Relaxed structures: LaRh2P2

One point defect at a time was put into LaRh2P2: La-on-Rh antisite (site 2 of 2); H interstitial. The perfect cell has 30 atoms. Its lattice was held, and the atoms relaxed.

A neutral La-on-Rh antisite (site 2 of 2) in LaRh2P2 (P3221), 30-atom cell, relaxed in r2SCAN:
30
Lattice="6.7287 0 0 -3.3643 5.8272 0 0 0 14.1612" pbc="T T T"
Rh 0.171 0.794 0.004
P -2.413 4.502 0.347
La 0.062 5.096 1.015
P 1.547 1.228 1.984
La 5.325 2.206 2.464
Rh 3.694 5.087 2.488
P 1.49 5.26 3.206
Rh 1.768 2.947 3.484
P 3.696 3.854 4.448
La 2.596 0.086 4.813
Rh 6.021 0.101 4.948
P 0.408 2.124 5.071
Rh -1.592 2.91 5.937
P 4.889 0.78 6.821
La 2.047 3.596 7.077
Rh 0.505 0.877 7.16
P -1.801 4.595 7.419
Rh 3.328 0.023 8.247
P 1.607 1.319 9.114
La -1.326 2.317 9.447
Rh -2.925 5.104 9.396
P 1.484 5.119 9.741
Rh 1.773 2.989 10.576
P 3.769 3.854 11.426
La -0.742 5.788 11.616
Rh 2.531 5.814 11.698
P 0.335 1.932 12.025
Rh -1.386 3.085 12.943
P 4.644 0.958 13.503
La 2.209 3.005 13.855

A neutral La-on-Rh antisite (site 2 of 2) in LaRh2P2 (P3221), 30-atom cell, relaxed in PBEsol:
30
Lattice="6.6689 0 0 -3.3344 5.7754 0 0 0 14.0433" pbc="T T T"
Rh 0.145 0.802 0.022
P -2.397 4.487 0.339
La 0.103 5.02 0.971
P 1.577 1.193 1.959
La 5.275 2.2 2.43
Rh 3.679 5.042 2.471
P 1.478 5.228 3.165
Rh 1.772 2.933 3.414
P 3.664 3.821 4.429
La 2.583 0.083 4.773
Rh 5.969 0.109 4.908
P 0.426 2.107 4.999
Rh -1.562 2.85 5.879
P 4.831 0.755 6.781
La 2.017 3.547 7.02
Rh 0.492 0.876 7.105
P -1.817 4.539 7.339
Rh 3.251 0.018 8.176
P 1.573 1.316 9.061
Rh -2.918 5.059 9.322
La -1.328 2.303 9.383
P 1.447 5.081 9.651
Rh 1.77 2.985 10.503
P 3.757 3.81 11.357
La -0.74 5.744 11.512
Rh 2.483 5.733 11.619
P 0.333 1.895 11.919
Rh -1.323 3.091 12.878
P 4.576 1.003 13.378
La 2.207 2.944 13.738

A neutral H interstitial in LaRh2P2 (P3221), 30-atom cell, relaxed in r2SCAN:
31
Lattice="6.7287 0 0 -3.3643 5.8272 0 0 0 14.1612" pbc="T T T"
La 2.13 3.589 0.003
P -1.693 4.603 0.373
Rh 3.375 0.164 1.18
P 1.635 1.46 2.054
La 5.393 2.294 2.309
Rh -2.791 5.222 2.331
P 1.643 5.217 2.594
H -0.047 3.777 3.528
Rh 1.465 3.175 3.636
P 3.687 3.764 4.28
La -0.742 5.819 4.705
Rh 2.509 5.752 4.721
P 0.313 1.888 5.202
Rh 4.938 2.695 5.898
P 4.847 0.57 6.783
Rh 0.445 0.561 7.119
La 2.051 3.431 7.09
P -1.782 4.38 7.381
Rh -0.031 5.607 8.271
P 1.625 1.169 9.073
La -1.24 2.193 9.447
Rh -2.849 4.946 9.454
P 1.551 5.044 9.838
Rh 1.92 2.85 10.594
P 3.818 3.793 11.509
La -0.605 5.805 11.788
Rh 2.665 5.809 11.803
P 0.465 1.992 12.095
Rh -1.454 2.939 13.001
P 4.939 0.735 13.753
Rh 0.557 0.823 14.145

A neutral H interstitial in LaRh2P2 (P3221), 30-atom cell, relaxed in PBEsol:
31
Lattice="6.6689 0 0 -3.3344 5.7754 0 0 0 14.0433" pbc="T T T"
La 2.112 3.546 0.006
P -1.685 4.541 0.36
Rh 3.309 0.168 1.166
P 1.606 1.452 2.055
La 5.348 2.275 2.29
Rh -2.767 5.166 2.317
P 1.61 5.178 2.56
H -0.064 3.781 3.504
Rh 1.459 3.151 3.61
P 3.66 3.735 4.245
La 2.604 0.001 4.672
Rh 2.48 5.704 4.68
P 0.313 1.878 5.146
Rh 4.894 2.649 5.832
P 4.801 0.552 6.74
La 2.027 3.394 7.032
Rh 0.444 0.559 7.058
P -1.776 4.329 7.304
Rh -0.06 5.553 8.207
P 1.605 1.176 9.005
La -1.23 2.184 9.367
Rh -2.818 4.904 9.374
P 1.536 5.017 9.746
Rh 1.927 2.852 10.499
P 3.808 3.762 11.429
La -0.583 5.754 11.691
Rh 2.649 5.757 11.706
P 0.487 1.969 11.98
Rh -1.415 2.878 12.897
P 4.893 0.707 13.655
Rh 0.556 0.81 14.03
